Relaxed surfaces of Hf5N8Sc2Rb (R-3m)

Miller indices refer to the conventional cell with roughly a = 3.2 Å, c = 66.3 Å. A slab's termination, or an adsorbate's site, needn't be the most stable one. Unless it was free, the lattice is the bulk crystal's, which may come from another functional.

A (0001) slab (10 Hf, 16 N, 2 Rb and 4 Sc atoms), relaxed in LDA:
32
Lattice="3.1734 0 0 0 5.4965 0 0 0 37.9323" pbc="T T F"
Rb 0 0.074 8.09
N 0 1.805 10.224
N 1.587 4.604 10.175
Hf 0 3.653 11.1
Hf 1.587 0.924 11.177
N 1.587 2.757 12.581
N 0 5.483 12.6
Hf 0 1.833 13.883
Hf 1.587 4.575 13.875
N 1.587 0.915 15.108
N 0 3.663 15.108
Sc 1.587 2.746 16.408
Sc 0 5.495 16.405
N 0 1.831 17.718
N 1.587 4.58 17.717
Hf 1.587 0.916 18.966
Hf 0 3.664 18.966
N 0 0.001 20.214
N 1.587 2.749 20.215
Sc 0 1.833 21.527
Sc 1.587 4.582 21.524
N 1.587 0.917 22.825
N 0 3.666 22.824
Hf 0 5.495 24.049
Hf 1.587 2.753 24.057
N 0 1.845 25.333
N 1.587 4.572 25.351
Hf 1.587 0.908 26.755
Hf 0 3.676 26.832
N 0 0.027 27.708
N 1.587 2.724 27.757
Rb 0 1.759 29.842

A (1 0 -1 10) slab (25 Hf, 40 N, 5 Rb and 10 Sc atoms), relaxed in LDA with the first 44 atoms held:
80
Lattice="3.1734 0 0 0 23.8609 0 0 0 31.1414" pbc="T T F"
N 0 6.603 12.272
Sc 0 20.796 12.323
Hf 1.587 8.26 12.575
N 1.587 22.353 12.668
Hf 0 0 13.033
N 0 9.526 13.041
Rb 1.587 11.93 13.033
N 0 14.335 13.025
N 1.587 1.508 13.398
Hf 1.587 15.601 13.491
Sc 0 3.065 13.743
N 0 17.258 13.794
N 1.587 4.616 14.09
Hf 1.587 18.811 14.141
Hf 0 6.105 14.463
N 0 20.3 14.514
N 1.587 7.658 14.81
Sc 1.587 21.851 14.861
Hf 0 9.315 15.113
N 0 23.408 15.206
Hf 1.587 1.055 15.571
N 1.587 10.581 15.579
Rb 0 12.986 15.571
N 1.587 15.39 15.563
N 0 2.563 15.936
Hf 0 16.656 16.029
Sc 1.587 4.12 16.281
N 1.587 18.313 16.332
N 0 5.671 16.628
Hf 0 19.866 16.678
Hf 1.587 7.16 17.001
N 1.587 21.355 17.051
N 0 8.713 17.347
Sc 0 22.906 17.398
N 1.587 0.602 17.743
Hf 1.587 10.37 17.65
Hf 0 2.11 18.108
N 0 11.636 18.116
Rb 1.587 14.041 18.108
N 0 16.446 18.1
N 1.587 3.618 18.473
Hf 1.587 17.711 18.566
Sc 0 5.175 18.818
N 0 19.368 18.869
N 0 12.678 7.75
Hf 1.587 13.704 8.275
N 0 15.438 8.806
Hf 1.587 16.777 9.241
Rb 0 10.822 9.515
N 0 18.305 9.501
Sc 1.587 19.822 9.896
N 0 21.388 10.16
N 1.587 13.307 10.358
Hf 1.587 22.822 10.618
N 0 0.484 10.876
Hf 0 14.49 10.911
N 1.587 16.245 11.245
Sc 1.587 2.037 11.309
N 0 3.613 11.576
Hf 0 17.824 11.672
Hf 1.587 5.054 12.032
N 1.587 19.302 11.977
Hf 1.587 20.917 19.109
N 1.587 6.669 19.164
Hf 0 8.147 19.469
N 0 22.358 19.566
Sc 1.587 0.074 19.832
N 1.587 9.726 19.896
Hf 0 11.481 20.23
N 0 1.626 20.266
Hf 1.587 3.149 20.524
N 1.587 12.665 20.784
N 0 4.583 20.982
Sc 1.587 6.149 21.246
N 0 7.666 21.64
Rb 0 15.149 21.626
Hf 1.587 9.195 21.9
N 0 10.533 22.335
Hf 1.587 12.267 22.867
N 0 13.294 23.391

A (1 0 -1 10) slab (25 Hf, 40 N, 5 Rb and 10 Sc atoms), relaxed in LDA:
80
Lattice="3.1734 0 0 0 23.8609 0 0 0 29.0116" pbc="T T F"
N 0 3.785 8.138
Hf 1.587 4.983 8.372
N 0 6.645 8.689
Rb 1.587 11.975 8.746
Sc 0 20.909 8.963
Hf 1.587 8.133 9.079
N 1.587 22.33 9.209
N 0 9.479 9.322
N 0 14.36 9.42
Hf 0 23.806 9.645
N 1.587 1.405 9.893
Hf 1.587 15.499 9.887
Sc 0 2.963 10.018
N 0 17.288 10.28
N 1.587 4.605 10.446
Hf 1.587 18.666 10.605
Hf 0 6.082 10.857
N 0 20.269 10.975
N 1.587 7.684 11.123
Hf 0 9.403 11.423
Sc 1.587 21.789 11.399
N 0 23.393 11.661
Rb 0 12.937 11.808
N 1.587 10.611 11.923
N 1.587 15.346 11.942
Hf 1.587 1.077 12.064
N 0 2.564 12.313
Hf 0 16.586 12.451
Sc 1.587 4.106 12.659
N 1.587 18.285 12.742
N 0 5.686 12.982
Hf 0 19.833 13.12
Hf 1.587 7.199 13.336
N 1.587 21.327 13.544
N 0 8.748 13.651
Sc 0 22.884 13.865
Hf 1.587 10.386 14.008
N 1.587 0.579 14.187
Hf 0 2.11 14.506
N 0 11.642 14.491
Rb 1.587 14.041 14.506
N 0 16.439 14.521
N 1.587 3.641 14.824
Hf 1.587 17.695 15.004
Sc 0 5.197 15.147
N 0 19.333 15.361
N 1.587 6.754 15.468
Hf 1.587 20.882 15.676
Hf 0 8.248 15.892
N 0 22.396 16.03
N 1.587 9.796 16.269
Sc 1.587 0.114 16.352
Hf 0 11.496 16.561
N 0 1.656 16.699
Hf 1.587 3.143 16.948
N 1.587 12.735 17.07
N 1.587 17.471 17.089
Rb 0 15.144 17.203
N 0 4.688 17.351
Sc 1.587 6.293 17.612
Hf 0 18.679 17.589
N 1.587 20.397 17.889
N 0 7.812 18.036
Hf 0 22 18.155
Hf 1.587 9.415 18.406
N 1.587 23.476 18.566
N 0 10.794 18.731
Sc 0 1.257 18.993
N 1.587 2.816 19.119
Hf 1.587 12.582 19.125
Hf 0 4.276 19.367
N 0 13.722 19.592
N 0 18.602 19.69
N 1.587 5.751 19.802
Hf 1.587 19.948 19.932
Sc 0 7.172 20.049
Rb 1.587 16.107 20.266
N 0 21.437 20.322
Hf 1.587 23.098 20.64
N 0 0.436 20.874

A (10-17) slab (20 Hf, 32 N, 4 Rb and 8 Sc atoms), relaxed in LDA with the first 25 atoms held:
64
Lattice="3.1734 0 0 -1.5867 22.9465 0 0 0 26.2133" pbc="T T F"
Hf 1.587 3.606 11.366
Hf 0 13.15 11.45
N 0 19.952 11.378
N 0 5.11 11.882
N 1.587 14.764 11.934
Hf 1.587 21.41 11.908
Hf 1.587 6.724 12.366
N 0 22.869 12.438
Hf 0 16.269 12.451
Sc 0 1.431 12.953
N 0 7.93 12.969
N 1.587 17.708 12.986
Rb 1.587 10.321 13.227
N 1.587 2.935 13.469
N 0 12.712 13.486
Sc 0 19.211 13.502
Hf 0 4.374 14.004
N 1.587 20.72 14.017
Hf 1.587 13.918 14.089
N 1.587 5.878 14.521
Hf 0 22.178 14.547
N 0 15.532 14.573
Hf 0 7.492 15.005
N 0 0.69 15.076
Hf 1.587 17.037 15.089
Rb 1.587 10.177 6.215
N 0 11.498 7.965
N 1.587 1.612 8.402
Sc 0 17.813 8.422
Hf 0 2.776 8.768
Hf 1.587 12.472 8.767
N 1.587 19.192 8.801
N 1.587 4.37 9.3
N 0 14.108 9.359
Hf 0 20.613 9.408
Hf 1.587 15.432 9.842
N 1.587 22.032 9.829
Hf 0 5.818 9.866
Rb 0 9.464 10.138
Sc 1.587 0.599 10.182
N 1.587 7.083 10.295
N 0 16.96 10.358
N 1.587 11.973 10.75
N 0 2.184 10.792
Sc 1.587 18.416 10.937
Sc 1.587 2.22 15.511
N 1.587 8.647 15.652
N 0 18.459 15.66
N 0 3.662 16.085
N 1.587 13.583 16.155
Sc 1.587 20.044 16.268
Rb 0 11.175 16.488
Hf 1.587 5.232 16.614
Hf 0 14.836 16.578
N 0 21.558 16.625
Hf 0 0.026 17.047
N 0 6.484 17.086
N 1.587 16.281 17.159
N 1.587 1.453 17.648
Hf 1.587 8.222 17.701
Hf 0 17.874 17.69
Sc 0 2.831 18.02
N 1.587 19.039 18.047
N 0 9.189 18.295

A (10-14) slab (20 Hf, 32 N, 4 Rb and 8 Sc atoms), relaxed in LDA with the first 28 atoms held:
64
Lattice="3.1734 0 0 0 22.3349 0 0 0 28.3772" pbc="T T F"
N 1.587 16.183 12.074
N 0 21.4 12.135
N 1.587 4.255 12.2
N 0 9.275 12.294
Hf 1.587 0.451 12.833
Rb 1.587 11.618 12.833
Hf 0 17.616 12.764
Hf 0 5.621 12.902
N 0 13.962 13.372
N 0 1.836 13.531
N 1.587 18.982 13.466
N 1.587 7.054 13.592
Hf 1.587 15.089 14.113
Sc 1.587 3.274 14.221
Sc 0 20.413 14.156
Hf 0 8.599 14.264
N 0 16.634 14.785
N 1.587 21.851 14.846
N 0 4.706 14.911
N 1.587 9.725 15.005
Hf 0 0.902 15.544
Rb 0 12.069 15.544
Hf 1.587 18.067 15.475
Hf 1.587 6.071 15.613
N 1.587 14.413 16.083
N 1.587 2.287 16.242
N 0 19.433 16.177
N 0 7.505 16.303
N 0 13.268 7.95
Hf 1.587 14.206 8.618
Sc 0 19.607 8.959
Rb 0 11.202 9.42
N 0 15.815 9.479
N 1.587 20.936 9.491
N 0 4.015 9.745
Hf 1.587 17.039 10.092
Hf 1.587 5.115 10.255
Hf 0 22.284 10.254
N 1.587 13.456 10.595
N 1.587 1.312 10.84
N 0 18.541 10.773
N 0 6.673 10.945
Sc 0 2.772 11.38
Hf 0 14.531 11.365
Sc 1.587 19.927 11.518
Hf 1.587 8.007 11.711
Hf 0 15.681 16.667
Sc 0 3.761 16.859
Hf 1.587 9.157 17.012
Sc 1.587 20.916 16.997
N 1.587 17.015 17.433
N 0 0.041 17.537
N 1.587 5.146 17.605
N 0 10.232 17.783
Hf 1.587 1.404 18.123
Hf 0 18.572 18.123
Hf 0 6.649 18.285
N 1.587 19.673 18.632
N 0 2.752 18.886
N 1.587 7.872 18.898
Rb 1.587 12.486 18.958
Sc 1.587 4.08 19.418
Hf 0 9.481 19.759
N 1.587 10.42 20.428

A (11-29) slab (35 Hf, 56 N, 7 Rb and 14 Sc atoms), relaxed in LDA with the first 40 atoms held:
112
Lattice="5.4965 0 0 -0.9161 22.5406 0 0 0 26.6595" pbc="T T F"
N 4.58 8.259 11.358
Hf 0 16.562 11.528
Sc 3.664 1.83 11.592
Rb 0.916 10.433 11.827
N 1.832 17.766 11.788
N 0 3.099 11.866
Hf 1.832 4.303 12.126
Sc 3.664 19.036 12.063
N 2.748 12.606 12.297
N 0 20.311 12.338
N 3.664 5.575 12.401
Hf 4.58 13.573 12.506
Hf 1.832 21.535 12.603
Hf 0 6.957 12.7
N 0.916 14.956 12.804
N 4.58 0.219 12.867
N 1.832 7.924 12.909
Sc 0.916 1.494 13.143
Hf 2.748 16.227 13.079
N 4.58 17.431 13.339
N 2.748 2.764 13.417
Rb 3.664 10.098 13.378
Sc 0.916 18.701 13.614
Hf 4.58 3.968 13.677
N 0 12.271 13.848
N 2.748 19.976 13.889
N 0.916 5.24 13.952
Hf 1.832 13.238 14.057
Hf 4.58 21.2 14.154
Hf 2.748 6.622 14.251
N 3.664 14.62 14.355
N 0.916 22.424 14.418
N 4.58 7.589 14.46
Hf 0 15.892 14.63
Sc 3.664 1.159 14.694
Rb 0.916 9.762 14.929
N 1.832 17.096 14.89
N 0 2.429 14.968
Hf 1.832 3.633 15.228
Sc 3.664 18.366 15.164
Rb 0.97 11.243 8.042
Hf 0.167 0.007 8.125
Hf 2.821 7.737 8.146
N 4.493 8.735 8.176
N 3.943 16.04 8.338
N 1.836 1.113 8.358
Sc 3.678 2.445 8.624
Hf 0.11 17.15 8.589
N 1.844 18.418 8.834
N -0.027 3.75 8.899
Sc 3.555 19.702 9.042
Hf 1.659 4.933 9.115
N 2.802 13.204 9.223
N -0.024 21.056 9.256
N 3.563 6.28 9.36
Hf 4.416 14.314 9.439
Hf -0.061 7.638 9.568
Hf 1.815 22.23 9.561
N 4.611 0.9 9.728
N 1.852 8.568 9.666
N 0.926 15.717 9.742
Hf 2.798 16.874 9.837
Sc 0.916 2.183 10.046
Rb 3.707 10.794 10.02
N 4.62 18.118 10.164
N 2.738 3.443 10.258
Hf 4.516 4.681 10.506
Sc 0.918 19.415 10.486
N -0.035 12.963 10.685
N 0.918 5.883 10.833
Hf 1.804 13.853 10.828
N 2.771 20.614 10.795
Hf 4.568 21.863 11.101
Hf 2.739 7.327 11.165
N 3.675 15.265 11.21
N 1.852 0.547 11.342
N 2.743 11.947 15.443
N 3.649 4.93 15.544
N 0.014 19.661 15.473
Hf 4.584 12.87 15.599
Hf 1.891 20.843 15.76
Hf 0.024 6.347 15.924
N 0.895 14.316 15.939
N 3.644 22.106 16.021
N 1.864 7.234 16.068
Sc 0.884 0.798 16.28
Hf 2.79 15.523 16.25
N 4.573 16.735 16.492
N 2.7 2.086 16.593
Rb 3.617 9.407 16.739
Sc 0.905 18.06 16.811
Hf 4.509 3.326 16.942
N 2.807 19.281 16.915
N 0.9 4.482 17.003
N -0.032 11.625 17.098
Hf 1.882 12.563 17.212
Hf -0.737 20.474 17.243
Hf 2.906 5.894 17.32
N 3.75 13.918 17.411
N 0.961 21.807 17.355
N 4.525 6.991 17.532
Hf 0.135 15.261 17.642
Sc 3.629 0.491 17.654
N 1.81 16.419 17.842
N -0.045 1.798 17.954
Sc 3.564 17.826 18.125
Hf 1.69 3.063 18.169
N -0.273 18.893 18.327
N 3.36 4.17 18.43
N 2.824 11.458 18.597
Hf 4.5 12.454 18.62
Rb 0.859 8.978 18.718
